Relaxed structures from a DFT study of the reaction BCl3(g) → BCl2* + Cl* (dissociative adsorption) at two neighbouring atoms of a step's edge (bare Si and bare Si) on otherwise H-covered Si(001)-2×1 with unrebonded SB steps

They can include metastable forms and reference structures, such as a clean host or a free molecule. Learned potentials proposed many of the starting structures, and made any amorphous part.

A slab (BCl3H98Si204), relaxed in r2SCAN+rVV10 with the first 128 atoms held:
306
Lattice="15.3748 0 0 0 30.7495 0 0 0 25" pbc="T T F"
H 1.922 0.789 6
H 5.766 0.789 6
H 9.609 0.789 6
H 13.453 0.789 6
H 1.922 3.055 6
H 5.766 3.055 6
H 9.609 3.055 6
H 13.453 3.055 6
H 1.922 4.633 6
H 5.766 4.633 6
H 9.609 4.633 6
H 13.453 4.633 6
H 1.922 6.899 6
H 5.766 6.899 6
H 9.609 6.899 6
H 13.453 6.899 6
H 1.922 8.476 6
H 5.766 8.476 6
H 9.609 8.476 6
H 13.453 8.476 6
H 1.922 10.742 6
H 5.766 10.742 6
H 9.609 10.742 6
H 13.453 10.742 6
H 1.922 12.32 6
H 5.766 12.32 6
H 9.609 12.32 6
H 13.453 12.32 6
H 1.922 14.586 6
H 5.766 14.586 6
H 9.609 14.586 6
H 13.453 14.586 6
H 1.922 16.164 6
H 5.766 16.164 6
H 9.609 16.164 6
H 13.453 16.164 6
H 1.922 18.43 6
H 5.766 18.43 6
H 9.609 18.43 6
H 13.453 18.43 6
H 1.922 20.007 6
H 5.766 20.007 6
H 9.609 20.007 6
H 13.453 20.007 6
H 1.922 22.273 6
H 5.766 22.273 6
H 9.609 22.273 6
H 13.453 22.273 6
H 1.922 23.851 6
H 5.766 23.851 6
H 9.609 23.851 6
H 13.453 23.851 6
H 1.922 26.117 6
H 5.766 26.117 6
H 9.609 26.117 6
H 13.453 26.117 6
H 1.922 27.695 6
H 5.766 27.695 6
H 9.609 27.695 6
H 13.453 27.695 6
H 1.922 29.961 6
H 5.766 29.961 6
H 9.609 29.961 6
H 13.453 29.961 6
Si 1.922 1.922 6.968
Si 5.766 1.922 6.968
Si 9.609 1.922 6.968
Si 13.453 1.922 6.968
Si 1.922 5.766 6.968
Si 5.766 5.766 6.968
Si 9.609 5.766 6.968
Si 13.453 5.766 6.968
Si 1.922 9.609 6.968
Si 5.766 9.609 6.968
Si 9.609 9.609 6.968
Si 13.453 9.609 6.968
Si 1.922 13.453 6.968
Si 5.766 13.453 6.968
Si 9.609 13.453 6.968
Si 13.453 13.453 6.968
Si 1.922 17.297 6.968
Si 5.766 17.297 6.968
Si 9.609 17.297 6.968
Si 13.453 17.297 6.968
Si 1.922 21.14 6.968
Si 5.766 21.14 6.968
Si 9.609 21.14 6.968
Si 13.453 21.14 6.968
Si 1.922 24.984 6.968
Si 5.766 24.984 6.968
Si 9.609 24.984 6.968
Si 13.453 24.984 6.968
Si 1.922 28.828 6.968
Si 5.766 28.828 6.968
Si 9.609 28.828 6.968
Si 13.453 28.828 6.968
Si 0 1.922 8.327
Si 3.844 1.922 8.327
Si 7.687 1.922 8.327
Si 11.531 1.922 8.327
Si 0 5.766 8.327
Si 3.844 5.766 8.327
Si 7.687 5.766 8.327
Si 11.531 5.766 8.327
Si 0 9.609 8.327
Si 3.844 9.609 8.327
Si 7.687 9.609 8.327
Si 11.531 9.609 8.327
Si 0 13.453 8.327
Si 3.844 13.453 8.327
Si 7.687 13.453 8.327
Si 11.531 13.453 8.327
Si 0 17.297 8.327
Si 3.844 17.297 8.327
Si 7.687 17.297 8.327
Si 11.531 17.297 8.327
Si 0 21.14 8.327
Si 3.844 21.14 8.327
Si 7.687 21.14 8.327
Si 11.531 21.14 8.327
Si 0 24.984 8.327
Si 3.844 24.984 8.327
Si 7.687 24.984 8.327
Si 11.531 24.984 8.327
Si 0 28.828 8.327
Si 3.844 28.828 8.327
Si 7.687 28.828 8.327
Si 11.531 28.828 8.327
Si 0 0.001 9.624
Si 3.843 0.002 9.624
Si 7.687 0.001 9.624
Si 11.531 0.001 9.624
Si 3.833 7.684 9.622
Si 7.68 7.683 9.619
Si 11.528 7.684 9.625
Si 15.366 7.686 9.625
Si 0.005 3.839 9.737
Si 3.838 3.841 9.742
Si 7.679 3.838 9.736
Si 11.529 3.839 9.74
Si 3.857 11.514 9.721
Si 7.693 11.518 9.729
Si 11.555 11.512 9.731
Si 15.341 11.514 9.736
Si 3.865 15.366 9.691
Si 7.68 15.367 9.688
Si 11.579 15.369 9.689
Si 15.353 15.369 9.691
Si 3.873 19.22 9.681
Si 7.645 19.224 9.673
Si 11.571 19.222 9.676
Si 15.347 19.223 9.675
Si 3.861 23.066 9.685
Si 7.665 23.067 9.684
Si 11.552 23.067 9.685
Si 15.355 23.067 9.684
Si 3.859 26.924 9.713
Si 7.668 26.925 9.713
Si 11.548 26.924 9.713
Si 15.358 26.924 9.713
Si 1.921 0.02 10.932
Si 5.765 0.004 10.932
Si 9.608 0.016 10.931
Si 13.453 0.003 10.931
Si 1.912 7.666 10.932
Si 5.756 7.67 10.921
Si 9.598 7.659 10.92
Si 13.448 7.682 10.939
Si 9.603 19.253 10.926
Si 1.925 15.33 10.999
Si 9.625 15.35 10.99
Si 1.921 19.221 10.956
Si 1.921 23.113 10.994
Si 9.607 23.125 10.987
Si 9.607 27.002 11.047
Si 5.758 3.836 11.144
Si 9.597 3.822 11.13
Si 13.46 3.828 11.133
Si 1.918 11.44 11.064
Si 9.627 11.43 11.092
Si 5.779 11.491 11.139
Si 5.788 15.399 11.109
Si 13.463 15.365 11.132
Si 5.761 19.229 11.119
Si 13.465 19.234 11.112
Si 5.763 23.057 11.096
Si 13.455 23.061 11.097
Si 5.763 26.923 11.138
Si 13.454 26.924 11.137
Si 1.921 26.996 11.051
Si 1.92 3.842 11.151
Si 13.437 11.513 11.198
Si 9.608 17.329 12.228
Si 1.93 13.388 12.338
Si 1.92 17.29 12.271
Si 1.921 21.155 12.267
Si 9.609 21.173 12.26
Si 1.92 25.058 12.333
Si 9.606 25.067 12.328
Si 1.92 1.831 12.416
Si 5.763 1.823 12.41
Si 9.606 1.826 12.412
Si 13.454 1.822 12.407
Si 9.589 5.824 12.374
Si 13.461 5.834 12.382
Si 1.913 5.853 12.413
Si 5.753 5.85 12.4
Si 9.605 9.449 12.423
Si 1.903 9.479 12.408
Si 5.756 9.477 12.408
Si 9.748 13.394 12.372
Si 1.921 28.95 12.4
Si 5.764 28.935 12.408
Si 9.608 28.95 12.401
Si 13.452 28.935 12.409
Si 13.421 9.475 12.455
Si 5.755 13.449 12.518
Si 5.757 17.31 12.525
Si 13.471 17.316 12.498
Si 5.761 21.151 12.52
Si 13.456 21.157 12.516
Si 5.761 24.961 12.492
Si 13.452 24.966 12.494
Si 13.437 13.481 12.58
Si 3.843 1.209 13.629
Si 7.685 1.209 13.627
Si 11.531 1.213 13.624
Si 15.373 1.21 13.628
Si 7.679 6.443 13.608
Si 11.521 6.38 13.575
Si 3.837 6.469 13.624
Si 15.363 6.462 13.626
Si 7.671 8.849 13.623
Si 11.501 8.764 13.634
Si 3.83 8.88 13.623
Si 15.361 8.874 13.644
Si 7.838 13.796 13.578
Si 0 29.548 13.625
Si 3.842 29.548 13.625
Si 7.686 29.547 13.624
Si 11.53 29.55 13.624
Si 7.804 17.348 13.723
Si 11.424 17.428 13.682
Si 0.095 13.472 13.794
Si 3.765 13.495 13.8
Si 0.112 17.301 13.768
Si 3.728 17.308 13.767
Si 0.111 21.146 13.761
Si 3.73 21.148 13.762
Si 7.797 21.163 13.751
Si 11.422 21.207 13.75
Si 0.069 24.963 13.768
Si 3.77 24.963 13.767
Si 7.754 24.971 13.761
Si 11.458 24.999 13.762
Si 11.49 13.583 13.957
H 0.089 26.181 14.638
H 3.755 26.182 14.636
H 7.769 26.188 14.632
H 11.441 26.236 14.605
H 0.175 12.259 14.659
H 3.759 12.27 14.658
H 3.846 1.737 15.025
H 7.684 1.738 15.023
H 11.533 1.742 15.02
H 15.369 1.738 15.024
H 11.518 5.837 14.966
H 3.844 5.938 15.019
H 7.68 5.908 15.001
H 15.361 5.916 15.016
H 7.628 9.34 15.028
H 0.021 9.392 15.041
H 3.837 9.411 15.018
Si 0.717 15.392 15.011
Si 3.128 15.409 15.018
Si 8.487 15.496 15.041
Si 10.885 15.599 14.986
Si 0.717 19.226 14.98
Si 3.125 19.231 14.983
Si 8.422 19.255 14.976
Si 10.824 19.295 14.955
Si 0.715 23.056 14.997
Si 3.126 23.058 14.998
Si 8.403 23.071 14.995
Si 10.814 23.103 14.995
H 0.008 29.016 15.019
H 3.835 29.016 15.019
H 7.693 29.016 15.019
H 11.523 29.022 15.019
H 11.422 9.108 15.068
Cl 9.622 11.358 15.234
B 11.242 12.296 15.559
Cl 12.764 11.25 15.686
H 11.434 15.795 16.349
H 11.376 19.235 16.34
H 0.186 15.423 16.404
H 3.678 15.431 16.404
H 7.81 15.465 16.366
H 0.182 19.226 16.374
H 3.665 19.227 16.374
H 7.875 19.228 16.364
H 0.178 23.034 16.389
H 3.664 23.035 16.389
H 7.863 23.044 16.386
H 11.353 23.058 16.386
Cl 10.995 13.18 17.163

A slab (BCl3H98Si204, net moment 2 μB), relaxed in r2SCAN+rVV10 with the first 128 atoms held:
306
Lattice="15.3748 0 0 0 30.7495 0 0 0 25" pbc="T T F"
H 1.922 0.789 6
H 5.766 0.789 6
H 9.609 0.789 6
H 13.453 0.789 6
H 1.922 3.055 6
H 5.766 3.055 6
H 9.609 3.055 6
H 13.453 3.055 6
H 1.922 4.633 6
H 5.766 4.633 6
H 9.609 4.633 6
H 13.453 4.633 6
H 1.922 6.899 6
H 5.766 6.899 6
H 9.609 6.899 6
H 13.453 6.899 6
H 1.922 8.476 6
H 5.766 8.476 6
H 9.609 8.476 6
H 13.453 8.476 6
H 1.922 10.742 6
H 5.766 10.742 6
H 9.609 10.742 6
H 13.453 10.742 6
H 1.922 12.32 6
H 5.766 12.32 6
H 9.609 12.32 6
H 13.453 12.32 6
H 1.922 14.586 6
H 5.766 14.586 6
H 9.609 14.586 6
H 13.453 14.586 6
H 1.922 16.164 6
H 5.766 16.164 6
H 9.609 16.164 6
H 13.453 16.164 6
H 1.922 18.43 6
H 5.766 18.43 6
H 9.609 18.43 6
H 13.453 18.43 6
H 1.922 20.007 6
H 5.766 20.007 6
H 9.609 20.007 6
H 13.453 20.007 6
H 1.922 22.273 6
H 5.766 22.273 6
H 9.609 22.273 6
H 13.453 22.273 6
H 1.922 23.851 6
H 5.766 23.851 6
H 9.609 23.851 6
H 13.453 23.851 6
H 1.922 26.117 6
H 5.766 26.117 6
H 9.609 26.117 6
H 13.453 26.117 6
H 1.922 27.695 6
H 5.766 27.695 6
H 9.609 27.695 6
H 13.453 27.695 6
H 1.922 29.961 6
H 5.766 29.961 6
H 9.609 29.961 6
H 13.453 29.961 6
Si 1.922 1.922 6.968
Si 5.766 1.922 6.968
Si 9.609 1.922 6.968
Si 13.453 1.922 6.968
Si 1.922 5.766 6.968
Si 5.766 5.766 6.968
Si 9.609 5.766 6.968
Si 13.453 5.766 6.968
Si 1.922 9.609 6.968
Si 5.766 9.609 6.968
Si 9.609 9.609 6.968
Si 13.453 9.609 6.968
Si 1.922 13.453 6.968
Si 5.766 13.453 6.968
Si 9.609 13.453 6.968
Si 13.453 13.453 6.968
Si 1.922 17.297 6.968
Si 5.766 17.297 6.968
Si 9.609 17.297 6.968
Si 13.453 17.297 6.968
Si 1.922 21.14 6.968
Si 5.766 21.14 6.968
Si 9.609 21.14 6.968
Si 13.453 21.14 6.968
Si 1.922 24.984 6.968
Si 5.766 24.984 6.968
Si 9.609 24.984 6.968
Si 13.453 24.984 6.968
Si 1.922 28.828 6.968
Si 5.766 28.828 6.968
Si 9.609 28.828 6.968
Si 13.453 28.828 6.968
Si 0 1.922 8.327
Si 3.844 1.922 8.327
Si 7.687 1.922 8.327
Si 11.531 1.922 8.327
Si 0 5.766 8.327
Si 3.844 5.766 8.327
Si 7.687 5.766 8.327
Si 11.531 5.766 8.327
Si 0 9.609 8.327
Si 3.844 9.609 8.327
Si 7.687 9.609 8.327
Si 11.531 9.609 8.327
Si 0 13.453 8.327
Si 3.844 13.453 8.327
Si 7.687 13.453 8.327
Si 11.531 13.453 8.327
Si 0 17.297 8.327
Si 3.844 17.297 8.327
Si 7.687 17.297 8.327
Si 11.531 17.297 8.327
Si 0 21.14 8.327
Si 3.844 21.14 8.327
Si 7.687 21.14 8.327
Si 11.531 21.14 8.327
Si 0 24.984 8.327
Si 3.844 24.984 8.327
Si 7.687 24.984 8.327
Si 11.531 24.984 8.327
Si 0 28.828 8.327
Si 3.844 28.828 8.327
Si 7.687 28.828 8.327
Si 11.531 28.828 8.327
Si 0 0.002 9.624
Si 3.844 0.002 9.624
Si 7.688 0.002 9.624
Si 11.531 0.002 9.624
Si 0 7.686 9.625
Si 3.844 7.686 9.625
Si 7.688 7.686 9.625
Si 11.531 7.686 9.625
Si 0 3.844 9.746
Si 3.843 3.844 9.746
Si 7.688 3.844 9.746
Si 11.53 3.844 9.746
Si 3.86 11.514 9.714
Si 7.669 11.513 9.713
Si 11.547 11.514 9.713
Si 15.359 11.514 9.714
Si 3.862 15.372 9.685
Si 7.662 15.371 9.685
Si 11.555 15.37 9.686
Si 15.359 15.373 9.683
Si 3.878 19.217 9.683
Si 7.654 19.217 9.684
Si 11.565 19.217 9.684
Si 15.341 19.218 9.683
Si 3.864 23.065 9.687
Si 7.667 23.065 9.686
Si 11.551 23.065 9.686
Si 15.355 23.065 9.687
Si 3.861 26.923 9.714
Si 7.67 26.923 9.714
Si 11.548 26.923 9.714
Si 15.358 26.923 9.714
Si 1.922 0.021 10.932
Si 5.766 0.006 10.932
Si 9.609 0.021 10.932
Si 13.453 0.007 10.932
Si 1.922 7.667 10.933
Si 5.766 7.681 10.933
Si 9.609 7.667 10.934
Si 13.453 7.681 10.933
Si 9.608 11.438 11.048
Si 1.922 15.329 10.994
Si 9.607 15.329 10.984
Si 1.922 19.217 10.954
Si 9.609 19.213 10.958
Si 1.922 23.109 10.995
Si 9.609 23.108 10.994
Si 1.922 11.444 11.053
Si 5.765 11.515 11.139
Si 13.453 11.513 11.137
Si 5.763 15.385 11.101
Si 13.458 15.387 11.097
Si 5.766 19.214 11.128
Si 13.453 19.216 11.126
Si 5.766 23.05 11.1
Si 13.453 23.05 11.1
Si 5.765 26.918 11.14
Si 13.453 26.919 11.14
Si 1.922 26.994 11.052
Si 9.609 26.993 11.052
Si 1.922 3.844 11.154
Si 5.766 3.845 11.152
Si 9.609 3.845 11.155
Si 13.453 3.845 11.152
Si 1.922 13.384 12.333
Si 9.6 13.374 12.329
Si 1.922 17.286 12.27
Si 9.609 17.277 12.274
Si 1.922 21.149 12.268
Si 9.609 21.148 12.268
Si 1.922 25.054 12.334
Si 9.609 25.053 12.334
Si 1.922 1.831 12.416
Si 5.766 1.826 12.411
Si 9.609 1.831 12.417
Si 13.453 1.826 12.411
Si 1.922 5.857 12.417
Si 5.767 5.863 12.414
Si 9.609 5.859 12.42
Si 13.453 5.863 12.413
Si 1.922 9.488 12.4
Si 5.765 9.502 12.407
Si 9.61 9.489 12.4
Si 13.453 9.502 12.409
Si 1.922 28.949 12.399
Si 5.766 28.934 12.407
Si 9.609 28.949 12.399
Si 13.453 28.935 12.407
Si 5.76 13.473 12.499
Si 13.462 13.474 12.491
Si 5.767 17.289 12.528
Si 13.454 17.291 12.525
Si 5.766 21.14 12.523
Si 13.453 21.141 12.522
Si 5.765 24.955 12.496
Si 13.453 24.955 12.496
Si -0.001 1.21 13.629
Si 3.845 1.21 13.629
Si 7.687 1.21 13.629
Si 11.532 1.21 13.629
Si -0.001 6.479 13.63
Si 3.844 6.478 13.629
Si 7.687 6.483 13.632
Si 11.532 6.482 13.631
Si 0 8.891 13.626
Si 3.843 8.889 13.624
Si 7.688 8.898 13.625
Si 11.531 8.895 13.626
Si 0 29.548 13.624
Si 3.843 29.548 13.624
Si 7.688 29.548 13.624
Si 11.531 29.548 13.624
Si 7.757 13.522 13.738
Si 11.459 13.536 13.706
Si 0.074 13.477 13.772
Si 3.769 13.478 13.773
Si 0.112 17.295 13.764
Si 3.732 17.295 13.765
Si 7.8 17.293 13.769
Si 11.422 17.299 13.766
Si 0.111 21.138 13.762
Si 3.733 21.138 13.762
Si 7.798 21.14 13.761
Si 11.42 21.141 13.761
Si 0.071 24.956 13.769
Si 3.773 24.956 13.769
Si 7.758 24.957 13.768
Si 11.46 24.958 13.768
H 0.1 12.254 14.636
H 3.747 12.259 14.642
H 0.087 26.173 14.641
H 3.757 26.173 14.64
H 7.775 26.175 14.639
H 11.443 26.176 14.638
H 3.847 1.738 15.025
H 7.684 1.738 15.025
H 11.534 1.738 15.025
H 15.371 1.738 15.025
H 3.846 5.95 15.026
H 7.684 5.956 15.029
H 11.535 5.954 15.028
H 15.372 5.95 15.027
H 0.007 9.422 15.021
H 3.836 9.419 15.02
H 7.695 9.434 15.019
H 11.525 9.425 15.021
Si 0.714 15.384 15.001
Si 3.125 15.385 15.001
Si 8.411 15.378 15.01
Si 10.815 15.38 14.996
Si 0.718 19.217 14.981
Si 3.125 19.217 14.981
Si 8.407 19.22 14.982
Si 10.813 19.223 14.982
Si 0.716 23.048 14.996
Si 3.128 23.048 14.996
Si 8.404 23.05 14.996
Si 10.815 23.051 14.996
H 0.008 29.018 15.019
H 3.836 29.018 15.019
H 7.695 29.018 15.019
H 11.523 29.018 15.019
H 0.174 15.402 16.393
H 3.662 15.403 16.393
H 7.874 15.398 16.402
H 11.369 15.376 16.384
H 0.181 19.218 16.374
H 3.662 19.219 16.374
H 7.87 19.222 16.375
H 11.351 19.222 16.375
H 0.18 23.03 16.389
H 3.663 23.031 16.389
H 7.867 23.031 16.389
H 11.351 23.031 16.389
Cl 9.937 11.809 16.651
Cl 12.949 11.98 16.726
B 11.4 12.328 17.444
Cl 11.312 13.187 18.951
